Relaxed surfaces of CdN4B4 (P-6m2)

Miller indices refer to the conventional cell with roughly a = 5.0 Å, c = 14.3 Å. A slab's termination, or an adsorbate's site, needn't be the most stable one. Unless it was free, the lattice is the bulk crystal's, which may come from another functional.

A (0001) slab (12 B, 3 Cd and 12 N atoms), relaxed in r2SCAN with the first 16 atoms held:
27
Lattice="5.0018 0 0 -2.5009 4.3317 0 0 0 25.0919" pbc="T T F"
B 1.25 0.722 10.996
B 3.752 0.722 10.996
N 0 1.444 11
N 2.501 1.444 10.993
B 0 2.888 10.999
B 2.501 2.888 10.996
N -1.25 3.61 11
N 1.25 3.61 11
N 1.25 0.722 14.447
N 3.751 0.722 14.447
B 0 1.444 14.447
B 2.501 1.444 14.447
N 0 2.888 14.447
N 2.501 2.888 14.447
B -1.25 3.61 14.447
B 1.25 3.61 14.447
Cd 0 0 7.15
Cd 2.501 1.444 7.165
Cd 0 2.888 7.15
B 1.25 0.722 17.894
B 3.751 0.722 17.894
N 0 1.444 17.895
N 2.501 1.444 17.895
B 0 2.888 17.894
B 2.501 2.888 17.894
N -1.25 3.61 17.895
N 1.25 3.61 17.895

A (0001) slab (12 B, 3 Cd and 12 N atoms), relaxed in r2SCAN with the first 11 atoms held:
27
Lattice="5.0018 0 0 -2.5009 4.3317 0 0 0 25.4473" pbc="T T F"
B 1.25 0.722 10.641
B 3.752 0.722 10.641
N 0 1.444 10.637
N 2.501 1.444 10.644
B 0 2.888 10.639
B 2.501 2.888 10.641
N -1.25 3.61 10.637
N 1.25 3.61 10.637
Cd 0 0 14.447
Cd 2.501 1.444 14.447
Cd 0 2.888 14.447
N 1.25 0.722 7.189
N 3.751 0.722 7.189
B 0 1.444 7.19
B 2.501 1.444 7.19
N 0 2.888 7.189
N 2.501 2.888 7.189
B -1.25 3.61 7.19
B 1.25 3.61 7.19
B 1.25 0.722 18.283
B 3.751 0.722 18.283
N 0 1.444 18.288
N 2.501 1.444 18.282
B 0 2.888 18.286
B 2.501 2.888 18.283
N -1.25 3.61 18.288
N 1.25 3.61 18.288
